Mg2Ga2S3Te2 (P-3m1)

This crystal was derived from Mg2Al2S3Te2 (P-3m1; itself a constructed crystal) by replacing Al by Ga.

VASP relaxed the cell in HSE06+D3, with PBE PAW potentials (Mg, S, Ga_d, Te_GW), a 450 eV cutoff, Gaussian smearing of 0.02 eV, 25% exact exchange screened at 0.2 1/Å, and energies, forces and stresses corrected to twice the k-points along each axis by r2SCAN's change. A copy was also relaxed with r2SCAN+D3(BJ) (VASP) and the machine-learned potential MACE-MPA-0+D3(BJ).

Computing times, on virtual CPUs of a shared Intel Xeon server
Method | k-points | One run
HSE06+D3 (VASP) | 4×4×1 | not given
r2SCAN+D3(BJ) (VASP) | 7×7×2 | not given
r2SCAN+D3(BJ) (GPAW) | 7×7×2 | 7 min on 2 CPUs
HLE17 (VASP) | 7×7×2 | not given
DD-r2SCANH (VASP) | 4×4×1 | not given
MACE-MPA-0+D3(BJ) | n/a | under 1 s on 1 CPU
One run is the wall time to compute the 9-atom cell from scratch, at fixed geometry with those k-points, plus any analysis of its bands, orbitals and charges, which differs between methods. One run of DD-r2SCANH (VASP) leaves out the run for its permittivity. Semilocal runs correct the energies, forces and stresses of HSE06+D3 (VASP) for a coarse k-mesh, and a single run's time leaves them out.

Spin-orbit coupling is left out of the properties listed below, though the crystal holds Te. The formation energy's elemental references include the S8 molecule. HSE06+D3 (VASP): In tests on layered crystals, this functional mostly had a layer's own lattice within 1%, but put the layers 2 to 3% too far apart. The HSE06+D3 k-mesh is coarse, which can put its gap about 0.05 eV off.

{"space_group": "P-3m1 (No. 164)", "abc_angstrom": [3.934, 3.934, 16.039], "angles": [90, 90, 120], "sites": [["Mg", "2d", 0.3333, 0.6667, 0.0914], ["Ga", "2d", 0.6667, 0.3333, 0.3046], ["S", "1a", 0, 0, 0], ["S", "2d", 0.6667, 0.3333, 0.1682], ["Te", "2d", 0.3333, 0.6667, 0.3855]]}

Property | HSE06+D3 | r2SCAN+D3(BJ) | MACE-MPA-0+D3(BJ)
Band gap (eV) | 2.11 | 1.61 | n/a
Formation energy (eV/atom) | n/a | −1.068 | −0.948
Volume per atom (Å³) | 23.88 | 23.72 | 23.75
Bulk modulus (GPa) | n/a | n/a | 39
Harmonic-mean electron mass (m_e) | n/a | 0.301 | n/a

In HSE06+D3 the gap is indirect; the valence edge is mainly Te p.

At 0 K, rev-vdW-DF2 in the program VASP finds no imaginary vibration at the zone centre.